Relaxed surfaces of IrCo2 (P-3m1)

Miller indices refer to the conventional cell with roughly a = 2.6 Å, c = 12.2 Å. A slab's termination, or an adsorbate's site, needn't be the most stable one. Unless it was free, the lattice is the bulk crystal's, which may come from another functional.

A (0001) slab (8 Co and 4 Ir atoms), relaxed in RPBE:
12
Lattice="2.6571 0 0 -1.3285 2.3011 0 0 0 36.921" pbc="T T F"
Ir 0 1.534 7.176
Co 1.329 0.767 9.258
Co 0 1.534 11.224
Co 1.329 0.767 13.218
Co 0 1.534 15.177
Ir 1.329 0.767 17.296
Ir 0 1.534 19.625
Co 1.329 0.767 21.744
Co 0 1.534 23.703
Co 1.329 0.767 25.697
Co 0 1.534 27.663
Ir 1.329 0.767 29.745

A (0001) slab with H added as an adsorbate (56 Co, 1 H and 28 Ir atoms, net moment 0.3 μB), relaxed in RPBE with the first 42 atoms held:
85
Lattice="-1.3285 6.9033 0 -6.6427 2.3011 0 0 0 36.921" pbc="T T F"
Ir -2.657 1.534 5.926
Ir -6.643 3.835 5.926
Ir -3.986 3.835 5.926
Ir -1.329 3.835 5.926
Ir -5.314 6.136 5.926
Ir -2.657 6.136 5.926
Ir -6.643 8.437 5.926
Co -1.329 0.767 8.008
Co -5.314 3.068 8.008
Co -2.657 3.068 8.008
Co -6.643 5.369 8.008
Co -3.986 5.369 8.008
Co -1.329 5.369 8.008
Co -5.314 7.67 8.008
Co -2.657 1.534 9.974
Co -6.643 3.835 9.974
Co -3.986 3.835 9.974
Co -1.329 3.835 9.974
Co -5.314 6.136 9.974
Co -2.657 6.136 9.974
Co -6.643 8.437 9.974
Co -1.329 0.767 11.968
Co -5.314 3.068 11.968
Co -2.657 3.068 11.968
Co -6.643 5.369 11.968
Co -3.986 5.369 11.968
Co -1.329 5.369 11.968
Co -5.314 7.67 11.968
Co -2.657 1.534 13.927
Co -6.643 3.835 13.927
Co -3.986 3.835 13.927
Co -1.329 3.835 13.927
Co -5.314 6.136 13.927
Co -2.657 6.136 13.927
Co -6.643 8.437 13.927
Ir -1.329 0.767 16.046
Ir -5.314 3.068 16.046
Ir -2.657 3.068 16.046
Ir -6.643 5.369 16.046
Ir -3.986 5.369 16.046
Ir -1.329 5.369 16.046
Ir -5.314 7.67 16.046
Ir -2.657 1.534 18.368
Ir -6.643 3.835 18.368
Ir -3.985 3.835 18.368
Ir -1.329 3.835 18.366
Ir -5.314 6.136 18.368
Ir -2.657 6.136 18.368
Ir -6.643 8.437 18.368
Co -1.33 0.767 20.487
Co -5.314 3.068 20.482
Co -2.656 3.068 20.486
Co -6.643 5.371 20.486
Co -3.985 5.37 20.487
Co -1.329 5.368 20.486
Co -5.313 7.67 20.487
Co -2.659 1.535 22.445
Co -6.642 3.834 22.439
Co -3.987 3.835 22.439
Co -1.329 3.835 22.446
Co -5.315 6.134 22.445
Co -2.655 6.137 22.445
Co -6.642 8.439 22.439
Co -1.326 0.772 24.442
Co -5.314 3.068 24.431
Co -2.662 3.079 24.44
Co -6.649 5.359 24.44
Co -3.982 5.365 24.442
Co -1.317 5.368 24.44
Co -5.32 7.67 24.442
Co -2.662 1.544 26.4
Co -6.62 3.817 26.398
Co -4.013 3.825 26.398
Co -1.329 3.835 26.406
Co -5.32 6.127 26.4
Co -2.646 6.136 26.4
Co -6.638 8.466 26.398
Ir -1.324 0.759 28.462
Ir -2.663 3.076 28.464
Ir -6.647 5.36 28.464
Ir -3.995 5.369 28.462
Ir -1.318 5.37 28.464
Ir -5.309 7.678 28.462
Ir -5.314 3.068 28.793
H -5.314 3.068 30.382

A (0001) slab (56 Co and 28 Ir atoms), relaxed in RPBE with the first 42 atoms held:
84
Lattice="-1.3285 6.9033 0 -6.6427 2.3011 0 0 0 36.921" pbc="T T F"
Ir -2.657 1.534 5.926
Ir -6.643 3.835 5.926
Ir -3.986 3.835 5.926
Ir -1.329 3.835 5.926
Ir -5.314 6.136 5.926
Ir -2.657 6.136 5.926
Ir -6.643 8.437 5.926
Co -1.329 0.767 8.008
Co -5.314 3.068 8.008
Co -2.657 3.068 8.008
Co -6.643 5.369 8.008
Co -3.986 5.369 8.008
Co -1.329 5.369 8.008
Co -5.314 7.67 8.008
Co -2.657 1.534 9.974
Co -6.643 3.835 9.974
Co -3.986 3.835 9.974
Co -1.329 3.835 9.974
Co -5.314 6.136 9.974
Co -2.657 6.136 9.974
Co -6.643 8.437 9.974
Co -1.329 0.767 11.968
Co -5.314 3.068 11.968
Co -2.657 3.068 11.968
Co -6.643 5.369 11.968
Co -3.986 5.369 11.968
Co -1.329 5.369 11.968
Co -5.314 7.67 11.968
Co -2.657 1.534 13.927
Co -6.643 3.835 13.927
Co -3.986 3.835 13.927
Co -1.329 3.835 13.927
Co -5.314 6.136 13.927
Co -2.657 6.136 13.927
Co -6.643 8.437 13.927
Ir -1.329 0.767 16.046
Ir -5.314 3.068 16.046
Ir -2.657 3.068 16.046
Ir -6.643 5.369 16.046
Ir -3.986 5.369 16.046
Ir -1.329 5.369 16.046
Ir -5.314 7.67 16.046
Ir -2.657 1.534 18.367
Ir -6.643 3.835 18.366
Ir -3.986 3.835 18.366
Ir -1.329 3.835 18.367
Ir -5.314 6.136 18.367
Ir -2.657 6.136 18.367
Ir -6.643 8.437 18.366
Co -1.328 0.767 20.485
Co -5.314 3.068 20.484
Co -2.657 3.068 20.485
Co -6.643 5.369 20.485
Co -3.986 5.369 20.485
Co -1.328 5.369 20.485
Co -5.314 7.67 20.485
Co -2.657 1.534 22.441
Co -6.642 3.835 22.441
Co -3.986 3.835 22.441
Co -1.329 3.835 22.441
Co -5.314 6.136 22.441
Co -2.657 6.136 22.441
Co -6.643 8.438 22.441
Co -1.329 0.767 24.436
Co -5.314 3.068 24.437
Co -2.657 3.068 24.437
Co -6.643 5.37 24.437
Co -3.986 5.37 24.436
Co -1.329 5.369 24.437
Co -5.314 7.67 24.436
Co -2.656 1.534 26.4
Co -6.643 3.836 26.399
Co -3.985 3.835 26.399
Co -1.329 3.835 26.4
Co -5.314 6.137 26.4
Co -2.658 6.136 26.4
Co -6.643 8.437 26.399
Ir -1.328 0.767 28.481
Ir -5.314 3.068 28.478
Ir -2.658 3.068 28.481
Ir -6.643 5.369 28.481
Ir -3.986 5.369 28.481
Ir -1.328 5.37 28.481
Ir -5.314 7.671 28.481
